Relaxed point defects in In2P3Na3 (Cmc21)

Each is one defect in a periodic cell, named by the atoms that it adds and removes. Nearby atoms may have rearranged, and its site needn't be the most stable one. Unless it was free, the lattice is the bulk crystal's, which may come from another functional.

One In vacancy (In15Na24P24, net moment 1 μB), relaxed in r2SCAN+rVV10:
63
Lattice="0 7.6046 -6.9063 0 7.6046 6.9063 13.7885 15.2093 0" pbc="T T T"
Na 13.773 21.691 -4.68
P 9.571 17.695 -4.598
P 4.275 10.119 -4.545
P 11.068 21.511 -4.527
P 0.033 9.706 -4.385
P 6.891 13.587 -4.199
Na 6.911 17.629 -3.814
In 2.284 8.642 -3.71
In 4.585 12.511 -3.646
In 9.093 20.031 -3.646
In 11.555 23.877 -3.608
Na 1.703 11.518 -2.462
Na 11.923 19.174 -2.531
Na 5.105 15.322 -2.424
Na 8.631 15.298 -2.402
P 2.752 8.512 -1.133
P 4.175 12.559 -1.086
P 9.534 12.708 -1.122
P 11.102 16.524 -1.123
P 2.662 16.574 -1.073
P 9.467 20.338 -1.103
P 11.268 24.069 -1.048
P 6.854 16.93 -0.866
P 6.943 9.234 -0.809
P 2.571 6.36 -0.655
P 13.787 28.319 -0.688
Na 13.777 16.472 -0.376
In 11.793 21.508 -0.45
In 4.64 10.188 -0.215
Na 6.88 12.523 -0.249
In 2.328 14.155 -0.232
In 11.444 14.151 -0.192
In 4.624 18 -0.2
In 9.128 17.96 -0.233
Na 6.935 20.196 -0.011
Na 0.205 8.318 0.205
Na 8.805 22.637 0.943
Na 12.072 26.385 0.95
Na 4.996 7.365 0.995
Na 1.792 11.271 1.034
Na 8.631 15.142 1.027
Na 5.176 15.158 1.006
Na 1.821 3.9 1.071
Na 11.895 18.844 1.088
P 4.24 10.042 2.342
P 2.705 13.873 2.333
P 11.225 21.478 2.265
P 2.575 6.295 2.413
P 9.529 17.694 2.359
P 6.905 13.511 2.516
P 0.009 9.816 2.789
In 4.701 12.432 3.15
In 9.228 20.118 3.205
In 11.499 23.849 3.211
In 2.268 8.679 3.288
Na 6.918 17.952 3.379
Na 13.763 21.671 3.485
Na 1.745 11.793 4.417
Na 5.297 15.303 4.362
Na 8.719 15.301 4.46
Na 12.04 19.094 4.526
P 4.413 12.839 5.746
In 9.24 17.903 6.635
